Relaxed structures: Fd-3m Ti2C(111) on C2/c CaAl4O7(100)

3 cells of Ti2C(111) on 2 of CaAl4O7(100), with [1-21] along [01-1]; the film is strained by +3.2% and −3.0% in the plane and −0.1% along its normal. The learned potential PET-MAD placed the film on the substrate, for up to three pairs of terminations. DFT then relaxed up to 6 Å on each side of the interface, with the rest of the substrate held and the rest of the film rigid, and the same atoms of each slab alone.

The interface (48 Al, 36 C, 12 Ca, 84 O and 72 Ti atoms), relaxed in r2SCAN+rVV10:
252
Lattice="5.441 8.8619 0 -5.441 8.8619 0 0 0 46.08" pbc="T T F"
O -2.247 8.642 6.944
O 3.194 8.642 6.944
Ca -1.383 6.538 7.358
Ca -1.383 15.4 7.358
O -0.465 2.255 7.829
O -2.438 4.479 7.764
O -0.465 11.117 7.829
O -2.438 13.341 7.764
O 0.117 5.064 7.995
Al -1.223 9.635 8.015
Al 4.218 9.635 8.015
O 0.117 13.926 7.995
Al -3.555 8.493 8.206
Al 1.886 8.493 8.206
Al -0.992 3.763 8.416
Al -0.992 12.625 8.416
Al 1.705 5.212 8.621
O -3.212 6.866 8.633
O 2.229 6.866 8.633
Al 1.705 14.074 8.621
O 0.091 8.486 8.663
O 0.091 17.347 8.663
O -2.658 9.737 9.101
O 2.783 9.737 9.101
O -1.191 3.864 10.256
O 1.527 4.707 10.308
O -1.191 12.726 10.256
O 1.527 13.569 10.308
Al 0.106 8.076 10.552
Al 0.106 16.938 10.552
Al -2.609 9.658 10.838
Al 2.832 9.658 10.838
O -0.55 6.548 11.054
O -0.55 15.41 11.054
Al -0.035 4.893 11.162
O -3.755 8.389 11.238
O 1.686 8.389 11.238
Al -2.703 12.707 11.235
Al 2.738 12.707 11.235
Al -0.035 13.755 11.162
O -0.977 9.252 11.271
O 4.464 9.252 11.271
O -3.179 11.099 11.554
O 2.262 11.099 11.554
Ca 0.403 1.705 12.689
O 0.403 4.14 12.689
O -2.318 4.722 12.689
Ca -2.318 7.157 12.689
Ca 3.123 7.157 12.689
Ca 0.403 10.567 12.689
O 0.403 13.002 12.689
O -2.318 13.584 12.689
O -1.325 2.263 14.149
O -4.046 6.599 14.149
O 1.395 6.599 14.149
O -0.899 8.396 14.1
O 4.542 8.396 14.1
O -3.619 9.328 14.1
O 1.822 9.328 14.1
O -1.325 11.125 14.149
Al -1.837 3.909 14.166
Al 0.884 4.953 14.166
Al -1.837 12.771 14.166
Al 0.884 13.815 14.166
Al -4.726 8.095 14.695
Al 0.715 8.095 14.695
Al -2.005 9.628 14.695
Al 3.436 9.628 14.695
O 2.036 3.926 15.058
O -0.685 4.936 15.058
O 2.036 12.788 15.058
O -0.684 13.798 15.058
O -4.833 8.357 16.463
O 0.608 8.357 16.463
O -2.112 9.367 16.463
O 3.329 9.367 16.463
Al 1.929 3.664 16.826
Al -0.791 5.197 16.826
Al 1.929 12.526 16.826
Al -0.792 14.059 16.826
O 1.249 2.168 17.372
O -1.898 3.965 17.42
O 0.822 4.897 17.42
O -1.471 6.694 17.372
O 3.969 6.694 17.372
Al -0.96 8.34 17.354
Al 4.481 8.34 17.354
Al -3.681 9.384 17.354
Al 1.76 9.384 17.354
O 1.249 11.03 17.372
O -1.898 12.827 17.42
O 0.822 13.759 17.42
Ca -0.479 2.726 18.832
Ca -3.199 6.136 18.832
Ca 2.242 6.136 18.832
O -3.199 8.571 18.832
O 2.242 8.571 18.832
O -0.479 9.153 18.832
O 4.962 9.153 18.832
Ca -0.479 11.588 18.832
O 0.972 4.032 20.144
O -1.768 4.881 20.134
O 0.982 12.863 20.129
O -2.251 11.105 20.218
O 3.196 11.065 20.179
O -1.755 13.809 20.19
Al 0.009 8.4 20.334
Al -2.684 9.443 20.315
Al 2.764 9.422 20.28
Al 0.047 17.257 20.323
O 0.532 6.729 20.459
O 0.536 15.593 20.518
Al -0.208 5.151 20.798
Al 2.567 12.547 20.819
Al -2.883 12.599 20.827
Al -0.15 13.999 20.817
O -1.457 8.634 21.289
O 3.965 8.572 21.265
O 1.258 9.283 21.275
O -4.234 9.37 21.256
O 2.48 4.158 22.552
O -0.142 4.931 22.555
O 2.555 12.748 22.566
O -0.086 13.636 22.559
O -2.238 6.594 22.749
Ca 1.343 6.668 22.748
Al 3.865 8.345 23.036
Al 1.023 9.666 23.022
Al -4.378 9.84 23.009
Al -1.665 8.194 23.09
Ca 1.048 15.562 23.109
O 3.502 6.663 23.184
O 0.206 2.381 23.413
Al -1.736 5.057 23.535
O 0.221 11.084 23.473
O 0.043 8.306 23.588
O -2.777 9.484 23.579
Al -1.591 13.76 23.596
Al 1.005 3.931 23.671
O 2.584 9.288 23.726
Al 1.098 12.613 23.674
O 0.001 17.461 23.704
O 1.798 14.081 24.612
O 1.549 5.548 24.651
Ti -2.572 9.647 25.637
Ti -0.068 2.507 25.726
Ti 2.978 6.633 25.738
Ti -0.193 8.245 25.718
Ti -0.147 11.135 25.662
Ti 2.679 9.775 25.796
Ti 0.049 17.05 25.843
Ti -2.731 6.681 25.948
Ti 2.771 12.751 25.95
Ti -0.002 5.293 25.973
Ti -2.817 12.759 25.973
Ti 0.03 14.102 25.994
C 0.867 9.707 26.848
C 3.64 8.251 26.868
C -1.848 11.175 26.94
C -1.833 8.248 27.035
C 3.619 11.184 26.969
C 0.861 3.805 27.106
C -1.822 5.295 27.136
C -1.821 14.161 27.101
C 0.921 15.632 27.078
Ti 1.838 8.257 28.082
Ti -0.875 9.73 28.085
Ti -0.919 3.768 28.207
Ti -3.571 8.211 28.215
Ti 4.334 9.698 28.216
Ti 1.815 11.129 28.157
Ti -3.591 11.201 28.181
Ti -0.893 15.664 28.183
Ti 1.838 5.25 28.301
Ti -1.059 6.783 28.306
Ti -1.078 12.643 28.27
Ti 1.836 14.178 28.291
C -2.807 6.775 29.518
C 2.605 9.685 29.458
C -2.808 12.631 29.504
Ti 0.887 3.787 30.735
Ti 0.887 9.695 30.735
Ti 0.887 15.602 30.735
Ti -2.007 5.309 30.769
Ti 0.738 6.744 30.818
Ti -2.013 8.186 30.766
Ti 3.434 8.263 30.769
Ti -4.703 9.698 30.818
Ti 3.428 11.14 30.766
Ti -2.007 11.216 30.769
Ti 0.738 12.652 30.818
Ti -2.013 14.094 30.766
C 1.676 5.267 31.97
C -1.046 6.746 31.971
C -3.765 8.221 31.97
C 1.678 8.221 31.969
C 4.396 9.7 31.971
C -3.763 11.175 31.969
C 1.676 11.175 31.97
C -1.046 12.654 31.971
C 1.678 14.129 31.969
Ti -2.827 6.745 33.121
Ti 2.614 9.699 33.121
Ti -2.827 12.653 33.121
Ti -0.081 2.276 33.172
Ti -0.074 5.305 33.17
Ti 2.465 6.746 33.206
Ti -0.081 8.184 33.172
Ti -2.976 9.7 33.206
Ti -0.074 11.213 33.17
Ti 2.465 12.654 33.206
Ti -0.081 14.091 33.172
Ti -0.074 17.121 33.17
C 0.734 6.744 34.436
C -4.707 9.698 34.436
C 0.734 12.652 34.436
Ti -1.007 6.742 35.645
Ti 4.434 9.696 35.645
Ti -1.007 12.65 35.645
Ti -1.171 3.791 35.699
Ti 1.532 5.298 35.708
Ti 1.532 8.193 35.707
Ti -3.909 8.252 35.708
Ti -1.171 9.699 35.699
Ti -3.909 11.147 35.707
Ti 1.532 11.206 35.708
Ti 1.532 14.101 35.707
Ti -1.171 15.607 35.699
C -0.251 2.312 36.885
C -0.247 5.264 36.884
C 2.481 6.744 36.895
C -0.251 8.22 36.885
C -2.96 9.698 36.895
C -0.247 11.172 36.884
C 2.481 12.652 36.895
C -0.251 14.127 36.885
C -0.247 17.08 36.884
Ti 0.678 6.742 38.002
Ti -4.763 9.696 38.002
Ti 0.678 12.65 38.002
Ti 0.486 3.789 38.139
Ti -1.998 5.198 38.104
Ti 3.443 8.152 38.104
Ti -1.999 8.291 38.103
Ti 0.486 9.697 38.139
Ti -1.998 11.106 38.104
Ti 3.442 11.245 38.103
Ti -1.999 14.199 38.103
Ti 0.486 15.605 38.139
C -1.175 3.788 39.197
C -1.175 9.697 39.197
C -1.175 15.604 39.197

The strained slab of Fd-3m Ti2C(111) alone (36 C and 72 Ti atoms), relaxed in r2SCAN+rVV10:
108
Lattice="5.441 8.8619 0 -5.441 8.8619 0 0 0 26.88" pbc="T T F"
Ti 2.959 6.791 6.685
Ti -2.482 9.745 6.685
Ti 2.958 12.699 6.685
Ti -0.023 2.407 6.768
Ti -0.024 5.266 6.767
Ti -2.704 6.79 6.812
Ti -0.023 8.314 6.768
Ti 2.737 9.744 6.812
Ti -0.024 11.173 6.767
Ti -2.704 12.698 6.812
Ti -0.023 14.223 6.768
Ti -0.024 17.081 6.767
C 0.935 3.836 7.921
C -1.782 5.31 7.935
C -1.782 8.271 7.934
C 3.659 8.264 7.935
C 0.935 9.744 7.921
C -1.782 11.218 7.935
C 3.659 11.225 7.934
C -1.782 14.179 7.934
C 0.935 15.652 7.921
Ti -0.85 3.837 9.099
Ti 1.883 5.28 9.12
Ti -3.558 8.234 9.12
Ti 1.884 8.301 9.121
Ti -0.85 9.745 9.099
Ti 1.883 11.188 9.12
Ti -3.557 11.255 9.121
Ti 1.884 14.209 9.122
Ti -0.85 15.652 9.099
Ti -1.037 6.791 9.195
Ti 4.404 9.745 9.195
Ti -1.037 12.699 9.195
C -2.779 6.792 10.414
C 2.662 9.745 10.414
C -2.779 12.699 10.414
Ti 0.926 3.834 11.654
Ti -1.967 5.356 11.688
Ti 0.778 6.792 11.737
Ti -1.974 8.233 11.685
Ti 3.474 8.31 11.688
Ti -4.663 9.745 11.737
Ti 0.926 9.742 11.654
Ti 3.467 11.187 11.685
Ti -1.967 11.264 11.688
Ti 0.778 12.699 11.737
Ti -1.974 14.141 11.685
Ti 0.926 15.65 11.654
C 1.716 5.314 12.889
C -1.006 6.793 12.89
C -3.725 8.268 12.889
C 1.717 8.268 12.887
C 4.435 9.747 12.89
C -3.724 11.222 12.887
C 1.716 11.222 12.889
C -1.006 12.701 12.89
C 1.717 14.176 12.887
Ti -2.788 6.792 14.04
Ti 2.653 9.746 14.04
Ti -2.788 12.7 14.04
Ti -0.041 2.323 14.09
Ti -0.035 5.353 14.089
Ti 2.505 6.794 14.124
Ti -0.041 8.231 14.09
Ti -2.936 9.747 14.124
Ti -0.035 11.261 14.089
Ti 2.505 12.701 14.124
Ti -0.041 14.139 14.09
Ti -0.035 17.168 14.089
C 0.773 6.791 15.355
C -4.668 9.745 15.355
C 0.773 12.699 15.355
Ti -1.132 3.838 16.618
Ti 1.572 5.345 16.627
Ti -0.967 6.79 16.563
Ti 1.572 8.24 16.626
Ti -3.869 8.299 16.627
Ti -1.132 9.746 16.618
Ti 4.474 9.744 16.563
Ti -3.869 11.194 16.626
Ti 1.572 11.253 16.627
Ti -0.967 12.698 16.563
Ti 1.572 14.148 16.626
Ti -1.132 15.654 16.618
C -0.211 2.359 17.804
C -0.208 5.311 17.803
C 2.521 6.791 17.813
C -0.211 8.267 17.804
C -2.92 9.745 17.813
C -0.208 11.219 17.803
C 2.521 12.699 17.813
C -0.211 14.175 17.804
C -0.208 17.127 17.803
Ti 0.718 6.789 18.921
Ti -4.723 9.743 18.921
Ti 0.718 12.697 18.921
Ti -1.958 5.245 19.023
Ti 3.483 8.199 19.023
Ti -1.96 8.338 19.022
Ti -1.958 11.153 19.023
Ti 3.481 11.292 19.022
Ti -1.96 14.246 19.022
Ti 0.525 3.836 19.057
Ti 0.525 9.744 19.057
Ti 0.525 15.652 19.057
C -1.135 3.836 20.115
C -1.135 9.744 20.115
C -1.135 15.652 20.115

The interface (48 Al, 36 C, 12 Ca, 84 O and 72 Ti atoms), relaxed in r2SCAN+rVV10:
252
Lattice="5.441 8.8619 0 -5.441 8.8619 0 0 0 44.8" pbc="T T F"
O -2.247 8.642 6.79
O 3.194 8.642 6.79
Ca -1.383 6.538 7.204
Ca -1.383 15.4 7.204
O -2.438 4.479 7.61
O -2.438 13.341 7.61
O -0.465 2.255 7.675
O -0.465 11.117 7.675
O 0.117 5.064 7.841
O 0.117 13.926 7.841
Al -1.223 9.635 7.861
Al 4.218 9.635 7.861
Al -3.555 8.493 8.052
Al 1.886 8.493 8.052
Al -0.992 3.763 8.262
Al -0.992 12.625 8.262
Al 1.705 5.212 8.467
O -3.212 6.866 8.479
O 2.229 6.866 8.479
O 0.091 8.486 8.509
Al 1.705 14.074 8.467
O 0.091 17.347 8.509
O -2.658 9.737 8.947
O 2.783 9.737 8.947
O -1.191 3.864 10.102
O -1.191 12.726 10.102
O 1.527 4.707 10.154
O 1.527 13.569 10.154
Al 0.106 8.076 10.398
Al 0.106 16.938 10.398
Al -2.609 9.658 10.684
Al 2.832 9.658 10.684
O -0.55 6.548 10.9
O -0.55 15.41 10.9
Al -0.035 4.893 11.008
Al -0.035 13.755 11.008
O -3.755 8.389 11.084
O 1.686 8.389 11.084
O -0.977 9.252 11.117
O 4.464 9.252 11.117
Al -2.703 12.707 11.081
Al 2.738 12.707 11.081
O -3.179 11.099 11.4
O 2.262 11.099 11.4
Ca 0.403 1.705 12.535
O 0.403 4.14 12.535
O -2.318 4.722 12.535
Ca -2.318 7.157 12.535
Ca 3.123 7.157 12.535
Ca 0.403 10.567 12.535
O 0.403 13.002 12.535
O -2.318 13.584 12.535
O -0.899 8.396 13.947
O 4.542 8.396 13.947
O -3.619 9.328 13.947
O 1.822 9.328 13.947
O -1.325 2.263 13.995
Al -1.837 3.909 14.012
Al 0.884 4.953 14.012
O -4.046 6.599 13.995
O 1.395 6.599 13.995
O -1.325 11.125 13.995
Al -1.837 12.771 14.012
Al 0.884 13.815 14.012
Al -4.726 8.095 14.541
Al 0.715 8.095 14.541
Al -2.005 9.628 14.541
Al 3.436 9.628 14.541
O 2.036 3.926 14.904
O -0.685 4.936 14.904
O 2.036 12.788 14.904
O -0.684 13.798 14.904
O -4.833 8.357 16.309
O 0.608 8.357 16.309
O -2.112 9.367 16.309
O 3.329 9.367 16.309
Al 1.929 3.664 16.672
Al -0.791 5.197 16.672
Al 1.929 12.526 16.672
Al -0.792 14.059 16.672
O 1.249 2.168 17.218
O -1.471 6.694 17.218
O 3.969 6.694 17.218
Al -0.96 8.34 17.201
Al 4.481 8.34 17.201
Al -3.681 9.384 17.201
Al 1.76 9.384 17.201
O 1.249 11.03 17.218
O -1.898 3.965 17.267
O 0.822 4.897 17.267
O -1.898 12.827 17.267
O 0.822 13.759 17.267
Ca -0.479 2.726 18.678
Ca -3.199 6.136 18.678
Ca 2.242 6.136 18.678
O -3.199 8.571 18.678
O 2.242 8.571 18.678
O -0.479 9.153 18.678
O 4.962 9.153 18.678
Ca -0.479 11.588 18.678
O 0.963 4.234 19.838
O -1.733 4.749 19.796
O -2.37 11.043 19.924
O 1.039 12.825 19.851
O -1.718 13.732 19.867
O 3.277 10.946 20.12
Al -0.019 8.467 20.237
Al 2.715 9.334 20.211
Al -2.768 9.398 20.221
O 0.561 15.577 20.182
Al -0.05 17.233 20.217
O 0.595 6.819 20.42
Al -2.94 12.58 20.416
Al -0.126 13.988 20.417
Al 2.611 12.473 20.543
Al -0.321 5.275 20.648
O 3.837 8.308 21.16
O -1.48 8.697 21.229
O 1.168 9.466 21.2
O -4.282 9.23 21.251
O -1.567 6.282 21.942
O -2.89 12.841 22.148
O -0.029 13.672 22.13
O -0.035 4.313 22.201
Ca -3.792 6.427 22.314
O 2.509 12.878 22.262
Ca 1.283 6.371 22.771
Al -1.405 7.884 22.972
Al 3.881 8.041 23.048
Al 1.097 9.657 23.015
Al -1.536 13.534 23.089
Al 1.167 3.508 23.227
Al -1.462 4.821 23.201
Al -4.517 9.249 23.167
Al 1.006 12.639 23.344
O 0.158 16.413 23.31
O 3.407 6.313 23.451
O 2.117 8.368 23.557
O -2.976 8.324 23.679
O -0.409 9.214 23.807
O -3.804 10.826 23.903
O 1.656 11.033 23.982
C 4.578 9.595 24.135
C -0.757 6.444 24.319
C -0.733 12.408 24.371
O 1.751 13.956 24.381
O 1.716 4.677 24.459
Ti 2.975 9.451 25.383
Ti -0.017 1.94 25.476
Ti -2.496 6.389 25.518
Ti -2.704 9.388 25.524
Ti -0.032 16.834 25.489
Ti 0.012 5.019 25.602
Ti 2.741 6.322 25.583
Ti -0.014 7.861 25.574
Ti 0.023 10.924 25.556
Ti -2.448 12.338 25.563
Ti 2.756 12.382 25.642
Ti 0.105 13.782 25.734
C 3.672 7.906 26.612
C -4.47 9.365 26.638
C 0.982 6.448 26.742
C -1.752 7.917 26.689
C -1.743 10.827 26.715
C 3.69 10.868 26.697
C -1.761 4.964 26.782
C 0.975 12.306 26.784
C -1.769 13.797 26.783
Ti -3.539 7.921 27.843
Ti 4.621 9.37 27.822
Ti -0.819 6.45 27.917
Ti 1.944 7.899 27.861
Ti -3.543 10.807 27.869
Ti 1.927 10.864 27.915
Ti -0.828 12.307 27.941
Ti -0.992 3.467 27.973
Ti 1.906 4.994 27.974
Ti -1.023 9.37 27.977
Ti 1.917 13.775 27.982
Ti -1.003 15.324 27.954
C 2.703 6.455 29.193
C -2.766 9.369 29.177
C 2.712 12.313 29.206
Ti 0.957 6.421 30.436
Ti -4.484 9.375 30.436
Ti 0.957 12.329 30.436
Ti 0.809 3.47 30.519
Ti -1.943 4.912 30.467
Ti -1.936 7.943 30.469
Ti 3.498 7.866 30.467
Ti 0.809 9.378 30.519
Ti -1.943 10.82 30.467
Ti 3.505 10.897 30.469
Ti -1.936 13.851 30.469
Ti 0.809 15.286 30.519
C -0.975 3.472 31.671
C 1.748 4.947 31.669
C -3.693 7.901 31.669
C 1.747 7.901 31.67
C -0.975 9.38 31.671
C -3.694 10.855 31.67
C 1.748 10.855 31.669
C 1.747 13.809 31.67
C -0.975 15.288 31.671
Ti 2.684 6.425 32.822
Ti -2.757 9.379 32.822
Ti 2.684 12.333 32.822
Ti -0.004 2.031 32.871
Ti -0.01 4.91 32.872
Ti -2.905 6.426 32.906
Ti -0.004 7.939 32.871
Ti 2.536 9.38 32.906
Ti -0.01 10.818 32.872
Ti -2.905 12.334 32.906
Ti -0.004 13.847 32.871
Ti -0.01 16.726 32.872
C 0.803 3.47 34.133
C 0.803 9.378 34.133
C 0.803 15.286 34.133
Ti -0.932 3.466 35.347
Ti -0.932 9.374 35.347
Ti -0.932 15.282 35.347
Ti 1.592 4.918 35.413
Ti -1.107 6.421 35.417
Ti -3.849 7.872 35.413
Ti 1.591 7.927 35.41
Ti 4.334 9.375 35.417
Ti 1.592 10.826 35.413
Ti -3.85 10.881 35.41
Ti -1.107 12.329 35.417
Ti 1.591 13.835 35.41
C -0.175 1.987 36.6
C -0.178 4.943 36.603
C -2.903 6.419 36.599
C -0.175 7.895 36.6
C 2.538 9.373 36.599
C -0.178 10.851 36.603
C -2.903 12.327 36.599
C -0.175 13.803 36.6
C -0.178 16.759 36.603
Ti 0.754 3.464 37.725
Ti -1.96 4.966 37.733
Ti -1.957 7.87 37.738
Ti 3.48 7.92 37.733
Ti 0.754 9.372 37.725
Ti 3.484 10.824 37.738
Ti -1.96 10.874 37.733
Ti -1.957 13.778 37.738
Ti 0.754 15.28 37.725
Ti 0.586 6.419 37.793
Ti -4.855 9.373 37.793
Ti 0.586 12.327 37.793

The strained slab of Fd-3m Ti2C(111) alone (36 C and 72 Ti atoms), relaxed in r2SCAN+rVV10:
108
Lattice="5.441 8.8619 0 -5.441 8.8619 0 0 0 26.88" pbc="T T F"
C -0.955 6.063 6.747
C 4.487 9.017 6.747
C -0.955 11.971 6.747
Ti -0.138 1.57 7.84
Ti -0.138 4.648 7.839
Ti -2.626 6.063 7.8
Ti -0.138 7.478 7.839
Ti 2.815 9.017 7.799
Ti -0.138 10.556 7.839
Ti -2.626 11.971 7.8
Ti -0.138 13.386 7.839
Ti -0.138 16.463 7.839
Ti 2.632 6.062 7.912
Ti -2.809 9.016 7.912
Ti 2.632 11.97 7.912
C -1.892 4.585 9.048
C 0.831 6.062 9.037
C -1.892 7.541 9.048
C 3.549 7.539 9.048
C -4.61 9.016 9.038
C -1.892 10.493 9.048
C 3.549 10.495 9.048
C 0.831 11.97 9.037
C -1.892 13.449 9.048
Ti 1.776 4.619 10.239
Ti 1.774 7.507 10.238
Ti -3.665 7.573 10.239
Ti -3.667 10.46 10.238
Ti 1.776 10.527 10.239
Ti 1.774 13.415 10.238
Ti -1.136 3.109 10.31
Ti -0.962 6.063 10.251
Ti -1.136 9.017 10.31
Ti 4.479 9.017 10.251
Ti -0.962 11.971 10.251
Ti -1.136 14.925 10.31
C 2.561 6.064 11.514
C -2.88 9.018 11.514
C 2.561 11.972 11.514
Ti 0.678 3.11 12.841
Ti -2.073 4.551 12.789
Ti 0.827 6.06 12.758
Ti 3.368 7.505 12.789
Ti -2.067 7.582 12.791
Ti -4.614 9.014 12.758
Ti 0.678 9.018 12.841
Ti -2.073 10.459 12.789
Ti 3.374 10.536 12.791
Ti 0.826 11.968 12.758
Ti -2.067 13.49 12.791
Ti 0.678 14.926 12.841
C -1.106 3.111 13.994
C 1.618 4.586 13.991
C -3.823 7.54 13.991
C 1.616 7.54 13.993
C -1.106 9.019 13.994
C -3.825 10.494 13.993
C 1.618 10.494 13.991
C 1.616 13.448 13.993
C -1.106 14.927 13.994
Ti 2.554 6.064 15.144
Ti -2.887 9.018 15.144
Ti 2.554 11.972 15.144
Ti -0.134 1.671 15.193
Ti -0.141 4.549 15.194
Ti -3.036 6.066 15.228
Ti -0.134 7.579 15.193
Ti 2.405 9.02 15.228
Ti -0.141 10.457 15.194
Ti -3.036 11.974 15.228
Ti -0.134 13.487 15.193
Ti -0.141 16.365 15.194
C 0.672 3.109 16.455
C 0.672 9.017 16.455
C 0.672 14.925 16.455
Ti -1.063 3.105 17.669
Ti 1.461 4.558 17.735
Ti -1.238 6.061 17.739
Ti -3.98 7.512 17.735
Ti 1.46 7.566 17.732
Ti -1.063 9.013 17.669
Ti 4.203 9.015 17.739
Ti -3.981 10.52 17.732
Ti 1.461 10.466 17.735
Ti -1.238 11.969 17.739
Ti 1.46 13.474 17.732
Ti -1.063 14.921 17.669
C -0.306 1.626 18.922
C -0.309 4.582 18.925
C -3.034 6.058 18.921
C -0.306 7.534 18.922
C 2.407 9.012 18.921
C -0.309 10.49 18.925
C -3.034 11.966 18.921
C -0.306 13.442 18.922
C -0.309 16.398 18.925
Ti 0.623 3.103 20.047
Ti 0.623 9.011 20.047
Ti 0.623 14.919 20.047
Ti -2.091 4.605 20.055
Ti 0.455 6.058 20.115
Ti -2.088 7.509 20.06
Ti 3.35 7.559 20.055
Ti -4.986 9.012 20.115
Ti -2.091 10.513 20.055
Ti 3.353 10.463 20.06
Ti 0.455 11.966 20.115
Ti -2.088 13.417 20.06
